Relaxed structures: amorphous Fe68B26Ta6

A learned potential made each cell by melting and quenching, and DFT then relaxed it at 0 K.

A cell of the glass, with its volume free (26 B, 68 Fe and 6 Ta atoms), relaxed in r2SCAN:
100
Lattice="10.16 0 0 0 10.16 0 0 0 10.16" pbc="T T T"
Fe 4.376 5.163 0.34
Ta 4.454 7.872 0.263
Fe 8.604 4.722 0.438
Fe 7.704 6.862 0.409
B 7.657 2.753 0.579
Fe 2.258 3.933 0.952
Fe 6.879 9.298 1.146
Fe 9.753 0.082 1.342
Ta 4.769 0.638 1.325
Ta 9.963 2.674 1.311
B 2.41 7.995 1.423
Fe 5.739 2.988 1.461
Fe 0.423 5.386 1.471
Fe 0.343 7.725 1.652
B 8.571 8.357 1.815
Fe 2.164 9.945 1.792
Fe 6.444 5.215 1.895
B 7.849 3.515 2.132
B 4.709 6.243 2.054
Fe 2.629 6.145 2.246
Fe 2.733 1.988 2.414
Fe 6.578 7.459 2.544
Fe 7.441 1.455 2.56
Fe 4.281 8.139 2.774
Fe 3.959 4.059 2.87
Fe 8.825 5.131 3.08
B 5.88 9.671 3.094
Fe 1.345 3.989 3.381
Fe 7.875 9.471 3.374
B 0.652 6.254 3.462
Fe 0.514 1.529 3.572
Fe 2.032 8.231 3.632
Fe 10.151 9.425 3.567
Fe 5.233 1.928 3.729
Fe 8.77 7.334 3.681
B 2.019 0.259 3.766
Fe 9.026 3.013 3.905
Fe 6.697 3.896 3.875
B 7.019 6.006 4.016
Fe 3.974 10.041 4.012
Fe 4.848 5.944 4.07
B 8.736 0.97 4.479
B 4.855 3.819 4.702
Fe 2.427 6.128 4.686
B 7.45 2.227 4.858
B 3.797 7.849 4.851
Fe 6.636 0.424 4.98
Ta 2.845 2.129 5.089
Ta 6.115 8.094 5.052
Fe 0.335 7.355 5.339
Fe 0.253 4.799 5.397
Fe 1.332 9.809 5.637
B 4.78 0.941 5.682
Fe 8.186 6.319 5.77
Fe 8.713 9.193 5.752
Fe 3.433 4.452 5.899
Fe 0.241 2.195 6.035
Fe 6.093 5.107 6.048
B 2.319 7.849 5.973
Fe 5.844 2.65 6.112
Fe 8.282 3.823 6.117
Fe 3.684 9.501 6.394
Fe 4.208 6.7 6.618
Fe 8.129 1.475 6.89
B 6.403 6.866 6.942
B 9.941 0.338 6.953
B 9.595 6.817 7.159
Fe 6.191 0.11 7.309
Fe 3.997 1.808 7.445
B 10.101 3.878 7.384
Ta 1.663 5.922 7.392
Fe 2.056 3.309 7.534
B 6.784 3.699 7.645
Fe 0.391 8.592 7.592
Fe 1.759 0.762 7.693
Fe 7.886 7.847 7.833
B 8.57 9.795 7.872
Fe 4.612 4.23 7.971
Fe 5.262 8.328 7.961
Fe 8.303 5.325 8.1
Fe 2.736 8.157 8.146
B 0.44 2.435 8.354
B 3.719 6.224 8.698
Fe 6.004 1.956 8.82
Fe 8.592 2.962 8.781
Fe 5.924 6.218 8.779
Fe 9.883 0.696 9.044
Fe 3.74 0.078 9.065
B 2.783 4.666 9.122
Fe 9.965 6.699 9.313
Fe 0.646 4.3 9.365
B 6.669 8.302 9.476
B 5.739 9.815 9.54
Fe 6.471 4.178 9.636
Fe 8.89 8.797 9.797
Fe 3.961 2.797 9.896
Fe 1.399 9.063 9.884
Fe 7.704 0.881 10.007
Fe 1.861 1.514 10.045
Fe 2.095 6.491 10.071

A cell of the glass, with its volume free (26 B, 68 Fe and 6 Ta atoms), relaxed in r2SCAN:
100
Lattice="10.1453 0 0 0 10.1453 0 0 0 10.1453" pbc="T T T"
Ta 9.545 9.934 0.007
Fe 4.913 9.208 0.09
Ta 9.748 5.334 0.203
Fe 2.606 5.527 0.33
B 3.426 0.564 0.544
B 5.992 3.262 0.594
Fe 7.839 1.677 0.945
Fe 5.305 1.356 1.037
Fe 8.601 7.516 1.03
B 4.697 6.053 1.109
Fe 7.07 9.42 1.236
Fe 1.512 3.731 1.486
Fe 6.8 5.296 1.56
B 0.256 8.322 1.6
Fe 1.701 9.768 1.672
Fe 2.993 7.511 1.781
Fe 4.48 3.972 1.866
Fe 0.177 1.511 1.989
Fe 2.796 1.781 2.103
Fe 5.535 7.777 2.081
Fe 9.098 3.732 2.264
B 8.69 5.847 2.333
Fe 0.831 6.022 2.331
B 2.819 5.232 2.462
Fe 6.609 2.861 2.569
Fe 4.353 9.915 2.558
B 7.097 0.783 2.757
Fe 8.985 9.616 2.757
B 4.63 2.109 3.068
B 6.582 9.379 3.278
Fe 7.643 7.443 3.398
B 2.574 9.258 3.45
Fe 0.85 8.129 3.535
Ta 4.893 5.878 3.57
B 3.735 7.933 3.64
Fe 0.955 3.014 3.689
Fe 3.212 3.567 3.845
Fe 7.524 4.805 3.833
Fe 8.509 1.932 4.016
Fe 0.69 0.368 4.204
Fe 9.575 5.942 4.276
Fe 2.436 6.286 4.299
Fe 3.117 1.033 4.372
B 9.412 3.828 4.418
Fe 5.76 0.976 4.479
Fe 5.622 3.519 4.604
B 9.322 8.211 4.589
Ta 5.451 8.46 5.04
Fe 7.881 9.679 5.083
Fe 2.673 8.677 5.399
B 2.216 2.715 5.493
Fe 1.01 4.587 5.735
Fe 6.324 5.959 5.712
B 9.304 0.737 5.84
Fe 0.148 2.421 5.837
B 4.106 0.088 5.93
Fe 3.593 4.49 5.925
Fe 0.629 7.031 5.895
Fe 8.275 4.234 6.014
B 6.072 2.256 6.131
Fe 8.228 7.31 6.052
Fe 4.107 2.143 6.269
Fe 0.225 9.218 6.27
B 2.361 6.114 6.448
Fe 4.275 6.782 6.604
Fe 5.992 0.329 6.847
Fe 7.884 1.894 6.76
B 9.467 5.692 6.79
Fe 2.193 0.386 7.023
Fe 5.803 4.172 7.092
Fe 2.01 2.93 7.63
Fe 6.525 8.029 7.647
Fe 4.247 8.972 7.562
Fe 8.416 9.744 7.571
Fe 2.09 7.805 7.69
Fe 10.107 1.227 7.866
B 4.136 3.288 7.887
B 7.619 3.499 7.966
Fe 9.667 3.761 7.965
Fe 1.011 5.618 8.046
B 5.598 6.138 8.01
Fe 7.637 5.581 8.06
Fe 3.292 5.18 8.209
Ta 9.396 7.534 8.362
B 0.804 9.417 8.358
Fe 4.061 0.98 8.589
Fe 6.003 2.434 8.758
B 8.298 1.942 8.881
Fe 6.743 0.28 9.135
B 1.393 4.031 9.397
Fe 4.127 7.149 9.378
B 7.708 8.655 9.48
Fe 2.645 9.225 9.508
Fe 5.263 4.835 9.633
Fe 1.598 1.202 9.72
Fe 7.775 3.863 9.941
Fe 6.628 6.905 9.879
Ta 3.467 2.98 9.993
Fe 9.949 2.659 10.063
Fe 1.129 7.554 10.091

A cell of the glass, with its volume free (26 B, 68 Fe and 6 Ta atoms), relaxed in r2SCAN:
100
Lattice="10.1455 0 0 0 10.1455 0 0 0 10.1455" pbc="T T T"
Fe 1.495 2.635 0.114
Fe 1.205 6.241 0.163
B 9.208 6.003 0.635
Fe 9.506 2.314 0.746
Ta 9.621 8.401 0.65
Fe 2.017 8.558 0.735
Fe 7.806 4.267 0.767
B 5.448 7.078 0.797
Fe 4.381 8.928 0.848
Ta 3.29 1.007 0.867
Fe 3.433 3.874 1.044
Fe 7.171 1.949 1.055
Ta 6.892 9.093 1.238
B 5.502 0.774 1.389
Fe 3.397 6.441 1.388
B 8.684 0.599 1.614
Fe 10.128 4.4 1.659
Fe 0.79 0.478 1.818
Fe 5.792 5.144 1.873
B 1.901 5.126 2.208
Fe 7.937 6.808 2.243
Fe 0.339 6.59 2.347
Fe 5.034 2.618 2.417
Fe 1.625 2.854 2.6
B 0.904 8.512 2.665
B 7.11 3.257 2.765
Fe 2.895 9.104 2.801
Fe 4.991 7.587 2.866
Fe 9.148 9.433 3.024
Fe 9.203 2.376 3.136
Fe 7.106 0.992 3.158
Fe 4.941 0.012 3.332
Fe 3.646 4.672 3.338
Fe 8.42 4.866 3.572
B 6.413 6.336 3.586
Fe 2.379 6.922 3.688
B 0.47 0.914 3.762
Fe 7.058 8.529 3.819
Fe 2.666 1.135 3.949
Fe 6.073 4.422 4.234
Fe 0.916 4.833 4.166
Fe 9.637 7.493 4.351
B 3.827 8.476 4.615
Fe 1.229 9.271 4.587
Fe 4.927 2.409 4.903
Fe 7.55 2.635 4.976
Fe 2.645 3.276 5.032
B 9.424 3.772 5.019
Fe 4.631 6.499 4.996
Fe 9.014 0.28 5.159
B 2.801 5.416 5.218
Fe 7.395 6.508 5.3
Fe 6.58 0.441 5.4
Fe 0.642 2.12 5.365
B 4.3 4.44 5.452
Fe 4.111 0.27 5.7
B 7.913 4.501 5.728
B 7.866 8.607 5.696
Fe 5.679 8.493 5.813
Fe 1.828 7.118 6.066
B 2.724 1.635 6.226
Ta 9.7 5.764 6.399
Fe 9.72 8.454 6.545
B 7.958 1.484 6.684
Fe 5.978 4.49 6.659
B 5.755 6.688 6.709
Fe 1.651 4.544 6.771
Fe 1.712 10.057 6.826
Fe 9.185 3.095 6.968
Fe 3.536 8.461 7.016
Fe 6.015 2.002 7.25
Fe 3.865 5.824 7.239
Fe 3.905 3.221 7.302
B 5.398 10.067 7.261
Fe 9.692 0.706 7.448
Fe 7.622 7.396 7.46
Fe 7.478 9.798 7.484
Fe 1.599 2.389 7.804
Fe 7.773 4.806 8.137
B 1.376 6.142 8.129
Fe 3.736 0.829 8.204
B 6.13 6.032 8.211
Fe 1.21 8.233 8.433
B 9.317 8.976 8.462
Ta 5.445 8.203 8.74
Fe 7.845 2.453 8.848
Fe 9.465 6.854 8.773
B 9.989 2.047 8.927
Fe 2.701 4.614 9.03
Ta 10.11 4.376 9.095
B 2.989 9.302 9.145
Fe 3.178 7.147 9.215
B 3.265 2.617 9.257
B 7.759 8.612 9.262
Fe 1.076 0.316 9.419
Fe 5.992 0.541 9.38
Fe 5.318 2.918 9.635
Fe 8.673 0.405 9.702
Fe 5.043 5.356 9.697
Fe 7.297 6.578 9.978

A cell of the glass, with its volume free (26 B, 68 Fe and 6 Ta atoms), relaxed in r2SCAN:
100
Lattice="10.1799 0 0 0 10.1799 0 0 0 10.1799" pbc="T T T"
Fe 5.562 4.576 0.366
Fe 1.034 0.471 0.632
Ta 6.637 0.485 0.711
Fe 7.532 3.104 0.7
Fe 3.087 4.841 0.843
Fe 7.867 5.696 0.819
B 5.37 2.544 0.963
B 0.729 6.792 1.039
B 9.362 7.699 1.107
Fe 9.752 2.226 1.359
Fe 0.603 4.58 1.363
Fe 9.046 9.861 1.415
Fe 5.602 6.622 1.484
Fe 4.058 0.885 1.606
Fe 2.208 2.539 1.581
Fe 3.487 7.83 1.635
Fe 1.087 8.558 2.066
B 5.203 9.005 2.189
Fe 2.037 6.183 2.489
Ta 7.397 8.066 2.458
Fe 9.522 6.325 2.621
Fe 6.466 2.538 2.692
Fe 8.528 4.057 2.743
Fe 1.121 0.653 2.915
Ta 4.453 4.07 2.906
B 2.122 4.143 3.056
Fe 8.666 1.294 3.288
Fe 6.511 0.133 3.365
Fe 0.378 2.973 3.421
Fe 6.867 5.711 3.405
B 2.502 7.835 3.533
Fe 3.593 9.668 3.568
B 0.736 5.072 3.679
Fe 4.545 7.023 3.724
Fe 9.475 9.173 3.873
B 5.513 8.767 4.028
Fe 2.698 2.335 4.22
Fe 4.899 1.718 4.33
B 8.513 7.071 4.308
B 1.514 9.181 4.319
Fe 0.665 7.141 4.452
B 6.997 1.75 4.598
Fe 2.799 5.541 4.716
Fe 6.612 3.835 4.796
B 5.116 5.324 4.807
Fe 9.206 5.209 5.005
Fe 0.522 1.146 5.074
Fe 8.77 2.774 5.315
Fe 7.324 8.498 5.271
Fe 1.206 3.857 5.431
B 5.242 7.9 5.518
Fe 2.954 8.044 5.467
Fe 8.221 0.446 5.725
Fe 4.102 3.746 5.802
Fe 5.327 10.041 5.826
Fe 2.727 0.295 5.93
Fe 6.91 6.23 5.876
B 9.093 7.179 5.993
B 4.137 1.72 6.366
B 7.931 4.333 6.376
Ta 0.379 9.084 6.407
Fe 6.182 2.143 6.489
Fe 4.344 6.322 6.536
B 2.53 4.685 6.821
Ta 1.137 6.492 7.008
Fe 10.032 1.683 7.238
Fe 10.155 4.101 7.335
Fe 2.396 2.595 7.379
Fe 6.037 4.447 7.373
Fe 5.714 8.263 7.494
Fe 8.181 8.239 7.649
B 4.498 2.844 7.71
Fe 3.264 8.595 7.65
Fe 8.339 5.761 7.841
Fe 7.251 0.613 7.861
Fe 8.04 3.038 7.992
B 9.301 10.062 8.045
Fe 1.464 0.348 8.33
Ta 4.485 0.551 8.444
Fe 3.894 4.844 8.421
B 1.476 8.344 8.397
B 4.198 7.05 8.542
Fe 6.16 6.317 8.898
Fe 1.604 4.716 9.002
B 6.524 9.344 9.021
Fe 6.031 2.622 9.087
B 7.236 4.49 9.248
B 8.209 9.715 9.396
Fe 9.089 1.388 9.465
Fe 1.091 2.549 9.515
Fe 9.867 6.369 9.546
Fe 10.156 8.808 9.601
Fe 9.345 4.045 9.696
Fe 2.262 6.943 9.703
Fe 3.77 2.821 9.867
B 2.714 1.164 9.957
Fe 7.643 7.878 10.039
Fe 2.69 9.256 9.995
B 4.31 6.293 10.075
Fe 5.035 8.478 10.086
